Relaxed point defects in GeCd14Te16 (P1)

Each is one defect in a periodic cell, named by the atoms that it adds and removes. Nearby atoms may have rearranged, and its site needn't be the most stable one. Unless it was free, the lattice is the bulk crystal's, which may come from another functional.

One interstitial Ag atom (AgCd42Ge3Te48), relaxed in r2SCAN+rVV10 with the lattice free:
94
Lattice="9.6933 7.2184 0.0283 29.096 7.1937 0.036 3.22 4.2818 -23.0116" pbc="T T T"
Ge 19.343 11.435 -22.87
Ge 25.838 11.484 -22.903
Ge 41.984 18.674 -22.888
Te 18.078 9.231 -22.169
Te 11.621 9.286 -22.177
Te 24.347 9.403 -22.195
Ag 35.541 14.351 -21.572
Te 27.506 12.437 -21.131
Te 21.026 12.456 -21.138
Te 4.81 5.018 -20.998
Cd 16.103 9.956 -20.176
Cd 38.755 17.422 -20.236
Cd 22.405 10.157 -20.113
Te 14.353 7.844 -19.781
Te 30.523 15.114 -19.755
Te 37.186 15.202 -19.532
Cd 9.685 5.813 -18.888
Cd 25.79 13.089 -18.88
Cd 32.197 13.139 -18.782
Te 17.768 10.854 -18.083
Te 24.225 10.864 -18.084
Te 30.709 10.851 -18.062
Cd 13.031 8.681 -17.49
Cd 19.49 8.668 -17.47
Cd 35.583 15.916 -17.357
Te 11.329 6.531 -16.697
Te 27.473 13.738 -16.693
Te 33.951 13.723 -16.652
Cd 6.464 4.347 -15.922
Cd 22.625 11.578 -15.888
Cd 29.072 11.566 -15.899
Te 14.523 9.39 -15.19
Te 21.001 9.387 -15.188
Te 27.46 9.388 -15.143
Cd 9.709 7.226 -14.514
Cd 16.183 7.221 -14.52
Cd 32.339 14.436 -14.459
Te 8.077 5.064 -13.72
Te 24.248 12.276 -13.692
Te 30.699 12.269 -13.694
Cd 3.221 2.885 -13.027
Cd 19.39 10.09 -12.998
Cd 25.851 10.09 -12.955
Te 11.29 7.922 -12.265
Te 17.766 7.91 -12.27
Te 24.229 7.903 -12.241
Cd 6.466 5.759 -11.528
Cd 12.927 5.753 -11.547
Cd 29.096 12.965 -11.499
Te 4.825 3.585 -10.798
Te 20.992 10.795 -10.77
Te 27.461 10.795 -10.741
Cd 16.155 8.624 -10.086
Cd 22.615 8.614 -10.059
Cd 38.777 15.822 -10.042
Te 14.541 6.44 -9.33
Te 8.065 6.452 -9.299
Te 30.691 13.655 -9.265
Cd 9.704 4.275 -8.595
Cd 32.33 11.479 -8.555
Cd 25.857 11.489 -8.543
Te 17.751 9.319 -7.852
Te 24.217 9.309 -7.829
Te 30.679 9.306 -7.839
Cd 12.905 7.147 -7.175
Cd 19.365 7.141 -7.123
Cd 35.539 14.354 -7.085
Te 11.314 4.967 -6.368
Te 27.45 12.184 -6.308
Te 33.929 12.171 -6.318
Cd 6.475 2.789 -5.669
Cd 22.624 9.987 -5.621
Cd 29.078 9.984 -5.639
Te 14.497 7.845 -4.946
Te 20.947 7.843 -4.878
Te 27.426 7.833 -4.866
Cd 9.671 5.685 -4.214
Cd 16.09 5.668 -4.185
Cd 32.268 12.886 -4.174
Te 8.087 3.498 -3.457
Te 24.211 10.694 -3.391
Te 30.67 10.705 -3.411
Cd 3.253 1.355 -2.757
Cd 19.478 8.603 -2.598
Cd 25.952 8.604 -2.592
Te 11.284 6.387 -1.943
Te 17.702 6.421 -1.938
Te 24.191 6.4 -1.942
Cd 6.613 4.324 -1.196
Cd 29.088 11.41 -1.188
Cd 13.007 4.198 -1.138
Te 4.964 2.045 -0.621
Te 21.022 9.249 -0.34
Te 27.476 9.249 -0.319
